Relaxed surfaces of Mn3SiB (P-6m2)

Miller indices refer to the conventional cell with roughly a = 3.7 Å, c = 5.0 Å. A slab's termination, or an adsorbate's site, needn't be the most stable one. Unless it was free, the lattice is the bulk crystal's, which may come from another functional.

A (0001) slab (4 B, 12 Mn and 4 Si atoms, net moment 0.9 μB), relaxed in r2SCAN with the first 10 atoms held:
20
Lattice="3.617 0 0 -1.8085 3.1324 0 0 0 33.5039" pbc="T T F"
Si 0 2.088 12.287
Mn 0 0 13.502
B 1.808 1.044 14.75
Mn 0 2.088 14.884
Mn 0 0 16.071
Si 0 2.088 17.433
Mn 0 0 18.649
B 1.808 1.044 19.897
Mn 0 2.088 20.03
Mn 0 0 21.217
Si 0 2.088 7.251
Mn 0 0 8.303
B 1.808 1.044 9.587
Mn 0 2.088 9.75
Mn 0 0 10.922
Si 0 2.088 22.588
Mn 0 0 23.814
B 1.808 1.044 25.137
Mn 0 2.088 25.146
Mn 0 0 26.427

A (11-21) slab (14 B, 42 Mn and 14 Si atoms), relaxed in r2SCAN with the first 26 atoms held:
70
Lattice="6.2648 0 0 0 10.9103 0 0 0 25.7718" pbc="T T F"
Mn 0 2.42 10.955
Mn 3.132 7.875 10.955
B 4.177 3.597 11.369
Mn 2.088 3.723 11.413
B 1.044 9.052 11.369
Mn 5.221 9.178 11.413
Mn 0 4.843 11.807
Mn 3.132 10.298 11.807
Si 5.221 0.673 12.259
Si 2.088 6.128 12.259
Mn 3.132 1.82 12.662
Mn 0 7.275 12.662
B 1.044 2.997 13.075
Mn 5.221 3.123 13.12
B 4.177 8.453 13.075
Mn 2.088 8.578 13.12
Mn 3.132 4.243 13.513
Mn 0 9.698 13.513
Si 2.088 0.074 13.965
Si 5.221 5.529 13.965
Mn 0 1.22 14.368
Mn 3.132 6.676 14.368
B 4.177 2.398 14.782
Mn 2.088 2.524 14.826
B 1.044 7.853 14.782
Mn 5.221 7.979 14.826
Mn 2.214 5.329 7.44
Mn 5.346 10.784 7.44
Mn 0.021 3.646 7.627
Mn 3.153 9.101 7.627
Si 0.998 1.47 8.108
B 4.219 4.877 8.098
Si 4.131 6.925 8.108
B 1.087 10.332 8.098
Mn 3.12 0.455 8.537
Mn 6.252 5.91 8.537
Si 4.935 1.951 8.958
Mn 2.763 3.109 8.965
Si 1.803 7.406 8.958
Mn 5.895 8.564 8.965
Mn 5.121 4.172 9.718
B 0.955 4.268 9.724
Mn 1.988 9.628 9.718
B 4.087 9.723 9.724
Mn 6.129 0.008 10.009
Mn 2.996 5.464 10.009
Si 2.051 1.241 10.59
Si 5.184 6.697 10.59
Mn 0.023 3.722 15.096
Mn 3.155 9.177 15.096
Si 2.181 4.754 15.6
Si 5.313 10.209 15.6
Mn 3.41 0.71 15.944
Mn 0.278 6.165 15.944
B 1.28 1.494 16.473
B 4.412 6.95 16.473
Mn 5.46 2.288 16.728
Mn 2.328 7.743 16.728
Mn 3.217 3.014 17.009
Si 4.972 4.698 17.018
Mn 0.085 8.469 17.009
Si 1.839 10.153 17.018
Mn 6.105 0.152 17.769
Mn 0.894 4.102 17.777
Mn 2.972 5.607 17.769
Mn 4.027 9.558 17.777
B 4.233 1.014 17.928
B 1.1 6.469 17.928
Mn 2.235 1.245 18.453
Mn 5.368 6.7 18.453

A (10-11) slab (8 B, 24 Mn and 8 Si atoms), relaxed in r2SCAN with the first 20 atoms held:
40
Lattice="3.617 0 0 0 12.0499 0 0 0 23.9077" pbc="T T F"
Mn 0 5.47 9.816
Mn 1.808 11.495 9.816
Mn 1.808 3.914 10.091
Mn 0 9.939 10.091
B 0 3.257 10.913
B 1.808 9.282 10.913
Mn 1.808 1.648 11.156
Mn 0 7.673 11.156
Si 0 0.067 11.416
Si 1.808 6.092 11.416
Mn 1.808 3.842 12.492
Mn 0 9.867 12.492
Mn 0 2.285 12.766
Mn 1.808 8.31 12.766
B 1.808 1.628 13.589
B 0 7.653 13.589
Mn 0 0.019 13.832
Mn 1.808 6.044 13.832
Si 0 4.463 14.092
Si 1.808 10.488 14.092
Mn 0 2.966 7.058
Mn 1.808 8.991 7.058
Mn 1.808 5.105 7.632
Mn 0 11.13 7.632
Si 1.808 0.868 7.71
Si 0 6.893 7.71
B 1.808 2.834 8.32
B 0 8.859 8.32
Mn 0 1.694 9.344
Mn 1.808 7.719 9.344
Mn 0 2.2 15.15
Mn 1.808 8.225 15.15
Mn 1.808 0.595 15.471
Mn 0 6.62 15.471
B 0 0.076 16.105
B 1.808 6.1 16.105
Si 1.808 2.639 16.62
Mn 0 4.489 16.641
Si 0 8.664 16.62
Mn 1.808 10.514 16.641

A (10-12) slab (12 B, 36 Mn and 12 Si atoms), relaxed in r2SCAN with the first 20 atoms held:
60
Lattice="3.617 0 0 0 16.2155 0 0 0 24.8" pbc="T T F"
Mn 0 0.084 11.135
Si 1.808 4.123 11.117
Mn 0 8.192 11.135
Si 1.808 12.231 11.117
Mn 1.808 1.645 11.389
Mn 0 5.702 11.393
Mn 1.808 9.752 11.389
Mn 0 13.81 11.393
B 1.808 7.301 11.695
B 1.808 15.409 11.695
Si 0 1.703 13.105
Mn 1.808 5.772 13.123
Si 0 9.811 13.105
Mn 1.808 13.88 13.123
Mn 1.808 3.281 13.382
Mn 0 7.332 13.378
Mn 1.808 11.389 13.382
Mn 0 15.44 13.378
B 0 4.88 13.683
B 0 12.988 13.683
Mn 0 4.885 6.631
Mn 0 12.993 6.631
Si 1.808 0.656 7.195
Si 1.808 8.764 7.195
Mn 0 2.335 7.29
Mn 0 10.443 7.29
B 1.808 3.939 7.572
Mn 1.808 6.319 7.574
B 1.808 12.047 7.572
Mn 1.808 14.427 7.574
Mn 1.808 2.437 9.038
Mn 1.808 10.545 9.038
Si 0 6.613 9.191
Si 0 14.721 9.191
Mn 0 4.119 9.258
Mn 0 12.227 9.258
Mn 1.808 0.03 9.496
Mn 1.808 8.138 9.496
B 0 1.628 9.706
B 0 9.736 9.706
Mn 0 3.322 15.112
Si 1.808 7.407 15.109
Mn 0 11.43 15.112
Si 1.808 15.515 15.109
Mn 1.808 4.912 15.345
Mn 1.808 13.02 15.345
Mn 0 0.897 15.354
Mn 0 9.005 15.354
B 1.808 2.435 15.668
B 1.808 10.543 15.668
Si 0 4.877 17.001
Si 0 12.984 17.001
Mn 1.808 0.806 17.073
Mn 1.808 8.914 17.073
B 0 0.046 17.517
Mn 0 2.422 17.461
B 0 8.154 17.517
Mn 0 10.53 17.461
Mn 1.808 6.517 17.57
Mn 1.808 14.625 17.57

A (10-10) slab (8 B, 24 Mn and 8 Si atoms), relaxed in r2SCAN with the first 14 atoms held:
40
Lattice="3.617 0 0 0 10.2933 0 0 0 25.7655" pbc="T T F"
Mn 0 1.257 11.317
Mn 0 3.836 11.317
Mn 0 6.404 11.317
Mn 0 8.982 11.317
Mn 1.808 0.07 12.361
Si 1.808 2.62 12.361
Mn 1.808 5.217 12.361
Si 1.808 7.767 12.361
B 0 5.084 13.405
B 0 10.23 13.405
Mn 1.808 1.257 14.449
Mn 1.808 3.836 14.449
Mn 1.808 6.404 14.449
Mn 1.808 8.982 14.449
B 0 4.733 7.483
B 0 9.88 7.483
Mn 1.808 3.809 8.022
Mn 1.808 8.956 8.022
Mn 1.808 1.166 8.075
Mn 1.808 6.313 8.075
Si 0 2.611 9.159
Si 0 7.757 9.159
Mn 0 0.06 9.283
Mn 0 5.207 9.283
B 1.808 5.054 10.292
B 1.808 10.201 10.292
Mn 0 0.049 15.502
Si 0 2.589 15.463
Mn 0 5.196 15.502
Si 0 7.736 15.463
B 1.808 5.045 16.545
B 1.808 10.192 16.545
Mn 0 3.834 17.521
Mn 0 8.98 17.521
Mn 0 1.262 17.597
Mn 0 6.408 17.597
Si 1.808 2.619 18.627
Si 1.808 7.766 18.627
Mn 1.808 0.06 18.989
Mn 1.808 5.207 18.989

A (11-23) slab (18 B, 54 Mn and 18 Si atoms, net moment 2.9 μB), relaxed in r2SCAN with the first 34 atoms held:
90
Lattice="6.2648 0 0 0 14.9564 0 0 0 25.4817" pbc="T T F"
Si 5.221 3.115 10.618
Si 2.088 10.593 10.618
Mn 0 0.865 10.874
Mn 3.132 8.343 10.874
B 4.177 6.123 11.161
B 1.044 13.601 11.161
Mn 2.088 6.215 11.257
Mn 5.221 13.693 11.257
Mn 3.132 3.952 11.5
Mn 0 11.43 11.5
Si 2.088 1.803 11.863
Si 5.221 9.281 11.863
Mn 0 7.031 12.119
Mn 3.132 14.51 12.119
B 1.044 4.811 12.405
B 4.177 12.289 12.405
Mn 5.221 4.902 12.502
Mn 2.088 12.381 12.502
Mn 0 2.64 12.745
Mn 3.132 10.118 12.745
Si 5.221 0.491 13.107
Si 2.088 7.969 13.107
Mn 3.132 5.719 13.363
Mn 0 13.198 13.363
B 4.177 3.499 13.65
B 1.044 10.977 13.65
Mn 2.088 3.59 13.747
Mn 5.221 11.069 13.747
Mn 3.132 1.328 13.989
Mn 0 8.806 13.989
Si 5.221 6.657 14.352
Si 2.088 14.135 14.352
Mn 0 4.407 14.608
Mn 3.132 11.885 14.608
Mn 4.799 9.13 7.074
Mn 2.232 3.064 7.319
B 0.59 9.142 7.364
B 4.329 2.517 7.641
Mn 3.084 0.481 7.663
Mn 0.69 11.332 7.669
Mn 0.356 7.041 7.994
Si 2.325 13.16 8.032
Mn 5.438 0.825 8.19
Si 4.238 4.361 8.406
Mn 3.365 10.884 8.443
Mn 0.039 3.148 8.526
Mn 2.04 8.764 8.609
B 1.175 1.393 8.85
Mn 3.321 6.573 9.002
B 4.016 8.785 8.996
Mn 0.235 13.876 9.075
Si 5.221 11.957 9.411
Si 1.92 4.46 9.465
Mn 3.224 2.186 9.611
Mn 6.179 9.659 9.587
Mn 2.187 0.017 9.939
B 4.237 14.885 9.884
Mn 5.256 7.604 10.037
Mn 6.042 5.344 10.103
B 1.082 7.615 10.094
Mn 3.132 12.734 10.324
B 4.211 9.739 14.939
B 1.056 2.289 14.959
Mn 5.127 2.254 15.174
Mn 2.058 9.731 15.181
Mn 0.271 0.189 15.336
Mn 3.401 7.665 15.344
Si 1.881 5.844 15.479
Si 5.019 13.289 15.513
B 1.152 7.835 15.644
B 4.293 0.34 15.674
Mn 6.193 11.033 15.753
Mn 2.901 3.527 15.909
Mn 2.621 1.267 16.485
Mn 5.958 6.324 16.542
Mn 5.773 8.748 16.487
Mn 2.862 13.763 16.558
Si 5.129 4.021 16.835
Si 2.111 11.461 16.934
Mn 0.514 2.252 17.161
Mn 3.763 9.737 17.173
B 1.181 0.05 17.347
B 4.302 7.543 17.323
Si 1.22 4.619 17.464
Mn 3.48 5.664 17.485
Mn 0.46 13.087 17.499
Mn 5.171 0.309 17.623
Mn 1.97 7.974 17.629
Si 4.534 12.062 17.596
Mn 0.214 10.297 18.262

A (11-20) slab (12 B, 36 Mn and 12 Si atoms), relaxed in r2SCAN with the first 20 atoms held:
60
Lattice="6.2648 0 0 0 10.2933 0 0 0 23.3225" pbc="T T F"
Mn 2.088 0.07 10.757
Mn 0 1.257 10.757
Si 2.088 2.62 10.757
Mn 0 3.836 10.757
B 4.177 5.084 10.757
Mn 2.088 5.217 10.757
Mn 0 6.404 10.757
Si 2.088 7.767 10.757
Mn 0 8.982 10.757
B 4.177 10.23 10.757
Mn 5.221 0.07 12.565
Mn 3.132 1.257 12.565
Si 5.221 2.62 12.565
Mn 3.132 3.836 12.565
B 1.044 5.084 12.565
Mn 5.221 5.217 12.565
Mn 3.132 6.404 12.565
Si 5.221 7.767 12.565
Mn 3.132 8.982 12.565
B 1.044 10.23 12.565
Mn 2.321 0.023 6.434
Mn 2.321 5.17 6.434
Si 2.035 2.587 6.757
Si 2.035 7.733 6.757
Mn 6.188 1.26 7.168
Mn 6.188 6.407 7.168
Mn 0.052 3.882 7.33
Mn 0.052 9.028 7.33
B 4.199 5.037 7.365
B 4.199 10.183 7.365
Mn 2.905 1.282 8.731
Mn 2.905 6.429 8.731
Mn 2.863 3.867 8.762
Mn 2.863 9.014 8.762
Mn 5.144 0.042 9.007
Si 5.01 2.613 9.02
B 0.957 5.08 9.026
Mn 5.144 5.189 9.007
Si 5.01 7.759 9.02
B 0.957 10.227 9.026
Mn 2.012 0.042 14.315
Si 1.878 2.613 14.302
B 4.089 5.08 14.297
Mn 2.012 5.189 14.315
Si 1.878 7.759 14.302
B 4.089 10.227 14.297
Mn 6.037 1.282 14.591
Mn 5.996 3.867 14.56
Mn 6.037 6.429 14.591
Mn 5.996 9.014 14.56
Mn 3.184 3.882 15.993
B 1.067 5.037 15.957
Mn 3.184 9.028 15.993
B 1.067 10.183 15.957
Mn 3.056 1.26 16.154
Mn 3.056 6.407 16.154
Si 5.168 2.587 16.565
Si 5.168 7.733 16.565
Mn 5.453 0.023 16.888
Mn 5.453 5.17 16.888

A (20-23) slab (10 B, 30 Mn and 10 Si atoms, net moment 0.3 μB), relaxed in r2SCAN with the first 20 atoms held:
50
Lattice="3.617 0 0 1.8085 13.9377 0 0 0 25.3712" pbc="T T F"
Mn 1.808 6.95 10.61
Mn 3.617 8.53 10.639
Si 3.617 2.92 11.172
Mn 1.808 4.522 11.221
B 3.617 6.147 11.291
Mn 3.617 0.505 11.796
Mn 3.617 12.863 11.767
Si 1.808 8.833 12.329
Mn 3.617 10.435 12.378
B 1.808 12.06 12.448
Mn 3.617 4.838 12.923
Mn 1.808 6.418 12.952
Si 1.808 0.808 13.486
Mn 3.617 2.41 13.534
B 1.808 4.035 13.605
Mn 1.808 10.751 14.08
Mn 3.617 12.331 14.109
Si 3.617 6.721 14.642
Mn 1.808 8.323 14.691
B 3.617 9.948 14.761
Mn 1.808 3.244 7.15
Mn 1.808 0.603 7.456
B 3.617 2.054 7.656
Si 1.808 12.834 7.767
Mn 3.617 8.985 7.874
Mn 1.808 10.507 8.468
Si 1.808 5.262 8.774
Mn 3.617 3.88 8.935
Mn 3.617 6.703 8.949
B 1.808 8.157 8.874
Mn 3.617 0.797 9.272
Mn 1.808 2.262 9.62
B 1.808 0.095 10.107
Si 3.617 10.962 10.05
Mn 1.808 12.515 10.171
Mn 1.808 2.686 15.237
Mn 3.617 4.331 15.259
Mn 1.808 0.325 15.835
Si 1.808 12.628 15.817
B 3.617 1.88 15.917
Mn 3.617 8.553 16.411
Mn 1.808 10.192 16.389
Si 1.808 4.495 16.911
B 1.808 7.955 16.942
Mn 3.617 6.256 17.148
Mn 3.617 0.466 17.554
Mn 1.808 2.139 17.689
Si 3.617 10.318 17.935
B 3.617 13.719 18.096
Mn 1.808 12.069 18.353

A (11-24) slab (22 B, 66 Mn and 22 Si atoms), relaxed in r2SCAN with the first 30 atoms held:
110
Lattice="6.2648 0 0 0 17.7559 0 0 0 24.8727" pbc="T T F"
B 1.044 1.473 11.334
B 1.044 10.351 11.334
Mn 5.221 1.551 11.442
Mn 0 3.712 11.361
Si 5.221 5.976 11.423
Mn 0 8.154 11.365
Mn 5.221 10.429 11.442
Mn 0 12.59 11.361
Si 5.221 14.854 11.423
Mn 0 17.032 11.365
B 4.177 0 12.382
Mn 3.132 2.239 12.409
Mn 3.132 6.681 12.414
B 4.177 8.878 12.382
Mn 3.132 11.117 12.409
Mn 3.132 15.559 12.414
Mn 2.088 0.077 12.491
Si 2.088 4.502 12.471
Mn 2.088 8.955 12.491
Si 2.088 13.38 12.471
B 1.044 7.404 13.43
B 1.044 16.282 13.43
Mn 0 0.765 13.458
Si 5.221 3.029 13.52
Mn 0 5.207 13.462
Mn 5.221 7.482 13.539
Mn 0 9.643 13.458
Si 5.221 11.907 13.52
Mn 0 14.085 13.462
Mn 5.221 16.359 13.539
Mn 0.251 5.017 7.12
Mn 5.021 7.405 7.105
Mn 0.251 13.895 7.12
Mn 5.021 16.283 7.105
Mn 0.323 0.579 7.226
Mn 0.323 9.457 7.226
B 0.996 7.361 7.281
B 0.996 16.239 7.281
Si 5.217 2.776 7.351
Si 5.217 11.653 7.351
Mn 3.098 3.892 7.937
Mn 3.098 12.77 7.937
Mn 2.896 8.215 8.15
Mn 2.896 17.093 8.15
Si 2.306 1.655 8.294
Mn 2.074 6.033 8.287
Si 2.306 10.533 8.294
Mn 2.074 14.911 8.287
B 4.064 5.908 8.415
B 4.064 14.786 8.415
Mn 5.223 4.399 9.197
Mn 6.164 6.669 9.227
Mn 5.223 13.277 9.197
Mn 6.164 15.547 9.227
Si 5.117 0.087 9.318
Mn 0.121 2.184 9.343
B 1.056 4.505 9.297
Si 5.117 8.965 9.318
Mn 0.121 11.062 9.343
B 1.056 13.383 9.297
Mn 2.17 3.03 10.312
Mn 3.157 5.158 10.319
Si 2.049 7.354 10.337
Mn 2.17 11.908 10.312
Mn 3.157 14.036 10.319
Si 2.049 16.232 10.337
Mn 3.065 0.713 10.379
B 4.241 2.994 10.412
Mn 3.065 9.591 10.379
B 4.241 11.872 10.412
B 4.2 5.91 14.461
Mn 3.105 8.186 14.454
B 4.2 14.788 14.461
Mn 3.105 17.064 14.454
Si 2.061 1.574 14.563
Mn 3.139 3.743 14.554
Mn 2.132 5.946 14.56
Si 2.061 10.452 14.563
Mn 3.139 12.621 14.554
Mn 2.132 14.824 14.56
B 1.084 4.431 15.534
Mn 0.082 6.749 15.479
B 1.084 13.309 15.534
Mn 0.082 15.627 15.479
Si 5.107 0.056 15.635
Mn 6.205 2.253 15.623
Mn 5.241 4.55 15.631
Si 5.107 8.934 15.635
Mn 6.205 11.131 15.623
Mn 5.241 13.428 15.631
B 4.147 3.001 16.463
B 4.147 11.879 16.463
Si 2.266 7.297 16.551
Si 2.266 16.175 16.551
Mn 2.935 0.724 16.686
Mn 2.093 2.935 16.67
Mn 2.935 9.602 16.686
Mn 2.093 11.813 16.67
Mn 3.138 5.072 16.792
Mn 3.138 13.95 16.792
Si 5.219 6.182 17.497
Si 5.219 15.06 17.497
B 0.928 1.607 17.598
Mn 0.299 8.4 17.555
B 0.928 10.485 17.598
Mn 0.299 17.278 17.555
Mn 0.157 3.918 17.701
Mn 0.157 12.796 17.701
Mn 5.076 1.727 17.996
Mn 5.076 10.605 17.996

A (21-30) slab (18 B, 54 Mn and 18 Si atoms), relaxed in r2SCAN with the first 30 atoms held:
90
Lattice="9.5696 0 0 0 10.2933 0 0 0 24.5408" pbc="T T F"
Mn 8.886 1.257 10.692
Mn 8.886 3.836 10.692
Mn 8.886 6.404 10.692
Mn 8.886 8.982 10.692
Mn 1.367 0.07 11.086
Si 1.367 2.62 11.086
Mn 1.367 5.217 11.086
Si 1.367 7.767 11.086
B 3.418 5.084 11.481
B 3.418 10.23 11.481
Mn 5.468 1.257 11.876
Mn 5.468 3.836 11.876
Mn 5.468 6.404 11.876
Mn 5.468 8.982 11.876
Mn 7.519 0.07 12.27
Si 7.519 2.62 12.27
Mn 7.519 5.217 12.27
Si 7.519 7.767 12.27
B 0 5.084 12.665
B 0 10.23 12.665
Mn 2.051 1.257 13.06
Mn 2.051 3.836 13.06
Mn 2.051 6.404 13.06
Mn 2.051 8.982 13.06
Mn 4.101 0.07 13.454
Si 4.101 2.62 13.454
Mn 4.101 5.217 13.454
Si 4.101 7.767 13.454
B 6.152 5.084 13.849
B 6.152 10.23 13.849
Mn 0.292 3.923 7.124
Mn 0.292 9.069 7.126
Mn 2.398 0.316 7.224
Mn 2.398 5.462 7.224
Si 2.489 2.81 7.267
Si 2.489 7.957 7.267
Mn 5.989 1.271 8.169
B 4.125 5.021 8.163
Mn 5.989 6.418 8.169
B 4.125 10.168 8.163
Mn 6.077 3.925 8.273
Mn 6.077 9.072 8.273
Si 8.078 2.728 8.409
Si 8.078 7.875 8.409
Mn 8.272 0.223 8.573
Mn 8.272 5.369 8.573
Mn 0.704 2.043 8.764
Mn 0.704 7.187 8.764
B 0.855 5 9.009
B 0.855 10.149 9.009
Mn 2.902 1.242 9.535
Mn 2.72 3.862 9.468
Mn 2.902 6.389 9.535
Mn 2.719 9.009 9.468
Si 4.82 2.641 9.929
Si 4.819 7.788 9.929
Mn 4.864 0 9.953
Mn 4.864 5.147 9.953
B 6.898 5.094 10.303
B 6.898 10.24 10.303
Mn 8.089 1.3 14.299
Mn 8.095 3.872 14.274
Mn 8.089 6.446 14.299
Mn 8.095 9.019 14.274
Si 0.575 2.594 14.523
Si 0.575 7.741 14.523
Mn 0.647 0.055 14.575
Mn 0.647 5.201 14.575
B 2.656 5.055 14.98
B 2.656 10.202 14.98
Mn 4.497 1.31 15.588
Si 6.551 2.682 15.633
Mn 4.442 3.877 15.556
Mn 4.497 6.457 15.588
Si 6.551 7.829 15.633
Mn 4.442 9.024 15.556
B 8.85 5.089 15.939
B 8.85 10.236 15.939
Mn 6.786 0.08 16.029
Mn 6.786 5.227 16.029
Mn 1.246 3.885 16.479
Mn 1.246 9.032 16.479
Mn 1.108 1.27 16.622
Mn 1.108 6.417 16.622
B 5.189 4.927 17.105
B 5.189 10.073 17.105
Si 3.124 2.6 17.246
Si 3.124 7.747 17.246
Mn 3.268 0.049 17.604
Mn 3.269 5.195 17.604

A (11-22) slab (16 B, 48 Mn and 16 Si atoms), relaxed in r2SCAN with the first 28 atoms held:
80
Lattice="6.2648 0 0 0 12.581 0 0 0 26.1142" pbc="T T F"
Mn 2.088 2.189 10.894
Si 5.221 5.314 10.88
Mn 2.088 8.479 10.894
Si 5.221 11.605 10.88
Mn 3.132 0.019 11.579
Mn 0 3.16 11.576
Mn 3.132 6.309 11.579
Mn 0 9.45 11.576
B 1.044 1.04 12.296
B 1.044 7.33 12.296
Mn 5.221 1.149 12.373
Si 2.088 4.275 12.36
Mn 5.221 7.439 12.373
Si 2.088 10.565 12.36
Mn 3.132 2.12 13.056
Mn 0 5.269 13.059
Mn 3.132 8.41 13.056
Mn 0 11.56 13.059
B 4.177 0 13.776
Si 5.221 3.235 13.839
B 4.177 6.29 13.776
Si 5.221 9.525 13.839
Mn 2.088 0.109 13.853
Mn 2.088 6.399 13.853
Mn 0 1.08 14.535
Mn 3.132 4.229 14.538
Mn 0 7.37 14.535
Mn 3.132 10.52 14.538
Mn 6.203 1.835 7.671
Mn 2.15 4.507 7.726
Mn 6.203 8.126 7.671
Mn 2.15 10.798 7.726
Si 4.148 0.004 7.796
Si 4.148 6.294 7.796
B 4.27 4.241 8.039
B 4.27 10.532 8.039
Mn 3.257 2.212 8.549
Mn 3.257 8.503 8.549
Mn 6.19 5.212 8.603
Mn 6.19 11.503 8.603
B 1.117 3.167 9.24
B 1.117 9.458 9.24
Si 2.049 0.159 9.379
Mn 5.301 3.241 9.417
Si 2.049 6.449 9.379
Mn 5.301 9.531 9.417
Mn 6.179 1.087 10.141
Mn 3.109 4.247 10.093
Mn 6.179 7.377 10.141
Mn 3.109 10.537 10.093
B 4.176 2.181 10.845
B 4.176 8.472 10.845
Si 2.092 2.21 15.325
B 1.108 5.236 15.293
Mn 5.265 5.338 15.34
Si 2.092 8.501 15.325
B 1.108 11.526 15.293
Mn 5.265 11.628 15.34
Mn 3.216 0.088 15.895
Mn 3.216 6.379 15.895
Mn 0.021 3.207 15.981
Mn 0.021 9.497 15.981
B 4.414 4.168 16.874
B 4.414 10.458 16.874
Si 5.654 1.144 17.008
Mn 2.238 4.366 17.044
Si 5.654 7.434 17.008
Mn 2.238 10.656 17.044
Mn 3.494 2.212 17.356
Mn 0.175 5.277 17.418
Mn 3.494 8.502 17.356
Mn 0.175 11.567 17.418
B 1.352 2.458 17.483
B 1.352 8.749 17.483
Si 1.842 0.536 18.118
Si 1.842 6.826 18.118
Mn 4.135 5.928 18.333
Mn 4.135 12.219 18.333
Mn 5.667 3.258 18.562
Mn 5.667 9.548 18.562

A (20-21) slab (16 B, 48 Mn and 16 Si atoms, net moment 1.2 μB), relaxed in r2SCAN with the first 28 atoms held:
80
Lattice="7.234 0 0 1.8085 10.7594 0 0 0 26.2668" pbc="T T F"
Si 1.808 7.126 11.532
Si 5.425 7.126 11.532
Mn 1.808 0.291 11.635
Mn 5.425 0.291 11.635
B 3.617 4.255 11.75
B 7.234 4.255 11.75
Mn 1.808 9.611 12.288
Mn 5.425 9.611 12.288
Mn 1.808 2.758 12.386
Mn 5.425 2.758 12.386
Si 3.617 1.291 13.031
Si 7.234 1.291 13.031
Mn 1.808 5.215 13.133
Mn 5.425 5.215 13.133
B 3.617 9.179 13.248
B 7.234 9.179 13.248
Mn 3.617 3.775 13.787
Mn 7.234 3.775 13.787
Mn 1.808 7.681 13.884
Mn 5.425 7.681 13.884
Si 3.617 6.214 14.529
Si 7.234 6.214 14.529
Mn 1.808 10.138 14.632
Mn 5.425 10.138 14.632
B 1.808 3.343 14.747
B 5.425 3.343 14.747
Mn 3.617 8.699 15.285
Mn 7.234 8.699 15.285
Mn 5.425 9.675 7.122
B 3.264 9.746 7.434
B 7.569 9.754 7.448
Mn 1.779 6.822 7.587
Mn 3.868 5.172 7.661
Mn 6.802 5.287 7.752
Mn 3.67 1.685 8.072
Si 3.992 8.036 8.322
Si 6.848 8.04 8.348
Mn 7.234 0.937 8.476
Mn 1.801 9.166 8.543
B 5.342 3.852 8.661
B 1.767 4.958 8.76
Mn 4.057 10.552 9.07
Mn 6.802 10.597 9.109
Mn 7.399 3.573 9.589
Mn 3.423 3.692 9.683
Si 1.854 1.972 9.923
Si 5.41 2.182 9.932
Mn 7.396 6.243 9.943
Mn 3.435 6.264 9.901
B 1.817 10.036 10.311
B 5.413 9.89 10.386
Mn 5.439 4.827 10.653
Mn 3.552 8.673 10.755
Mn 7.307 8.668 10.753
Mn 1.783 4.811 10.905
Mn 3.58 1.871 15.376
Mn 7.266 1.854 15.404
Si 1.81 0.342 15.996
Si 5.414 0.374 16.002
Mn 3.656 4.365 15.993
Mn 7.225 4.261 16.131
B 1.806 8.228 16.262
B 5.433 8.311 16.299
Mn 7.145 6.806 16.831
Mn 5.333 2.863 16.91
Mn 1.885 3.002 16.893
Mn 3.729 6.785 16.879
Si 5.494 5.175 17.52
Si 1.765 5.372 17.45
B 7.241 2.477 17.557
Mn 3.759 9.267 17.68
Mn 7.138 9.283 17.671
B 3.62 1.97 17.761
Mn 1.514 1.075 18.311
Mn 5.76 1.056 18.39
Mn 3.58 4.053 18.558
Mn 1.79 7.632 18.578
Si 5.437 10.71 18.582
Mn 5.473 7.635 18.736
Si 1.847 10.061 18.952

A (10-13) slab (16 B, 48 Mn and 16 Si atoms), relaxed in r2SCAN with the first 30 atoms held:
80
Lattice="3.617 0 0 0 21.4285 0 0 0 26.1252" pbc="T T F"
Mn 1.808 9.557 10.922
Mn 0 20.271 10.922
B 0 8.577 11.307
B 1.808 19.292 11.307
Mn 1.808 0.329 11.462
Mn 0 11.043 11.462
Si 1.808 2.815 11.654
Si 0 13.529 11.654
Mn 0 4.315 12.219
Mn 1.808 15.029 12.219
Mn 0 6.81 12.427
Mn 1.808 17.524 12.427
B 1.808 5.83 12.812
B 0 16.544 12.812
Mn 1.808 8.296 12.967
Mn 0 19.01 12.967
Si 0 0.068 13.159
Si 1.808 10.782 13.159
Mn 1.808 1.567 13.723
Mn 0 12.282 13.723
Mn 1.808 4.062 13.932
Mn 0 14.777 13.932
B 0 3.083 14.316
B 1.808 13.797 14.316
Mn 0 5.548 14.471
Mn 1.808 16.263 14.471
Si 0 8.035 14.663
Si 1.808 18.749 14.663
Mn 1.808 9.534 15.228
Mn 0 20.249 15.228
Si 1.808 0.167 7.293
Si 0 10.881 7.293
Mn 0 4.431 7.423
Mn 1.808 15.145 7.423
Mn 0 1.794 7.561
Mn 1.808 12.508 7.561
B 1.808 3.361 8.278
B 0 14.075 8.278
Mn 1.808 5.688 8.567
Si 1.808 8.243 8.615
Mn 0 16.403 8.567
Si 0 18.958 8.615
Mn 0 9.629 9.235
Mn 1.808 20.344 9.235
Mn 1.808 1.518 9.314
Mn 0 12.232 9.314
B 0 0.602 9.843
Mn 0 3.192 9.833
B 1.808 11.316 9.843
Mn 1.808 13.906 9.833
Si 0 5.633 10.227
Si 1.808 16.347 10.227
Mn 1.808 7.118 10.758
Mn 0 17.833 10.758
Mn 0 1.29 15.44
Mn 1.808 12.004 15.44
B 1.808 0.335 15.828
B 0 11.049 15.828
Mn 1.808 2.813 15.947
Mn 0 13.528 15.947
Si 1.808 5.297 16.19
Si 0 16.011 16.19
Mn 0 6.81 16.709
Mn 1.808 17.524 16.709
Mn 0 9.228 16.863
Mn 1.808 19.942 16.863
B 1.808 8.296 17.364
B 0 19.01 17.364
Si 0 2.466 17.58
Mn 1.808 10.685 17.583
Si 1.808 13.18 17.58
Mn 0 21.399 17.583
Mn 1.808 3.98 18.444
Mn 1.808 6.444 18.406
Mn 0 14.694 18.444
Mn 0 17.159 18.406
B 0 5.619 18.699
B 1.808 16.333 18.699
Mn 0 8.035 19.007
Mn 1.808 18.749 19.007
